Relaxed structures from a DFT study of HF adsorbed on fluorinated monoclinic ZrO2(-111), with 18.0 F per nm²

They can include metastable forms and reference structures, such as a clean host or a free molecule. Learned potentials proposed many of the starting structures, and made any amorphous part.

A slab (F49HO48Zr36), relaxed in r2SCAN+rVV10 with the first 48 atoms held:
134
Lattice="11.9703 0 0 -4.9808 11.1149 0 0 0 28" pbc="T T F"
F 9.416 1.998 5.005
F 3.769 5.708 5.004
F -1.879 9.416 5
F 6.556 1.361 5.582
F 0.907 5.067 5.582
F 7.224 8.771 5.582
F 2.499 2.95 5.812
F 8.819 6.657 5.812
F 3.168 10.36 5.813
F -0.054 2.424 5.918
F 6.268 6.127 5.92
F 0.618 9.832 5.919
F 1.662 0.015 6.116
F 7.983 3.722 6.116
F 2.332 7.427 6.116
F 10.669 0.321 6.457
F 5.018 4.027 6.457
F -0.633 7.733 6.457
Zr 9.733 2.516 6.792
Zr 4.082 6.221 6.792
Zr -1.568 9.925 6.79
O 4.276 0.652 6.855
O -1.375 4.358 6.854
O 4.945 8.062 6.856
Zr 6.382 0.217 7.083
Zr 0.731 3.923 7.081
Zr 7.05 7.628 7.082
Zr 3.832 2.529 7.253
Zr -1.818 6.235 7.253
Zr 4.502 9.94 7.253
F 8.421 0.907 7.529
F 2.77 4.612 7.528
F -2.88 8.319 7.529
Zr 0.495 0.382 7.725
Zr 6.815 4.087 7.724
Zr 1.165 7.793 7.724
F 1.828 2.098 7.913
F 8.149 5.802 7.914
F 2.499 9.507 7.915
O 5.924 2.207 7.965
O 0.273 5.912 7.965
O 6.593 9.617 7.966
O -0.662 2.122 8.224
O 5.658 5.827 8.225
O 0.008 9.533 8.225
O 8.57 3.279 8.473
O 2.92 6.984 8.473
O -2.73 10.69 8.473
O 3.854 2.963 9.196
O -1.8 6.673 9.195
O 4.522 10.375 9.211
O 6.664 0.242 9.526
O 1.003 3.941 9.502
O 7.32 7.657 9.518
O 0.223 0.29 9.842
O 6.545 3.992 9.839
O 0.894 7.702 9.838
Zr 5.561 2.019 10.128
Zr -0.094 5.721 10.12
Zr 6.219 9.437 10.145
O 4.251 0.465 10.306
Zr -0.284 2.364 10.333
O -1.402 4.166 10.296
Zr 6.036 6.069 10.334
O 4.92 7.873 10.331
Zr 0.388 9.776 10.334
Zr 8.607 3.544 10.543
Zr 2.953 7.234 10.54
Zr -2.692 10.952 10.543
O 9.723 1.739 10.568
O 4.071 5.438 10.553
O -1.576 9.149 10.564
Zr 2.77 3.882 10.741
Zr -2.878 7.588 10.744
Zr 8.432 0.18 10.778
O 1.781 1.911 11.031
O 8.091 5.616 11.033
O 2.461 9.309 11.036
O 1.662 5.654 11.35
O 7.326 1.96 11.381
O -3.973 9.373 11.369
O 4.479 2.939 11.677
O -1.174 6.63 11.674
O 5.144 10.35 11.728
O -0.246 2.649 12.399
O 6.055 6.314 12.408
O 0.427 10.053 12.393
O 8.998 3.811 12.649
O 2.655 0.084 12.665
O 3.301 7.418 12.657
O 2.408 3.708 12.898
O -3.243 7.39 12.886
O 3.068 11.1 12.937
F 0.172 0.129 12.952
F 6.505 3.806 12.975
F 0.842 7.513 12.953
Zr 1.513 1.833 13.136
Zr 7.83 5.528 13.148
Zr 2.174 9.221 13.12
F 6.262 8.667 13.338
F 5.541 1.295 13.354
F -0.088 4.994 13.362
Zr 4.491 3.368 13.626
Zr -1.153 7.058 13.62
Zr 5.192 10.78 13.695
Zr 7.593 1.975 13.791
Zr 1.963 5.695 13.791
Zr -3.665 9.383 13.772
O 9.705 1.55 13.989
O 4.068 5.245 14.041
O -1.553 8.948 13.956
Zr -1.411 3.395 14.088
Zr 4.916 7.09 14.085
Zr -0.73 10.802 14.111
F 3.998 9.184 14.286
F 3.29 1.881 14.429
F -2.352 5.58 14.437
F 1.033 9.594 14.749
F 0.339 2.162 14.752
F 6.662 5.921 14.769
F 8.394 3.466 14.96
F 2.78 7.152 15.003
F 6.698 10.285 15.015
F -2.81 10.822 14.997
F 5.814 2.973 15.075
F 0.208 6.662 15.057
F 7.357 0.87 15.3
F 1.791 4.533 15.285
F 8.215 8.194 15.264
F 5.29 7.783 15.844
F 4.607 0.216 15.888
F -1.082 3.894 15.88
F 4.558 10.753 16.119
H 4.918 9.964 16.473
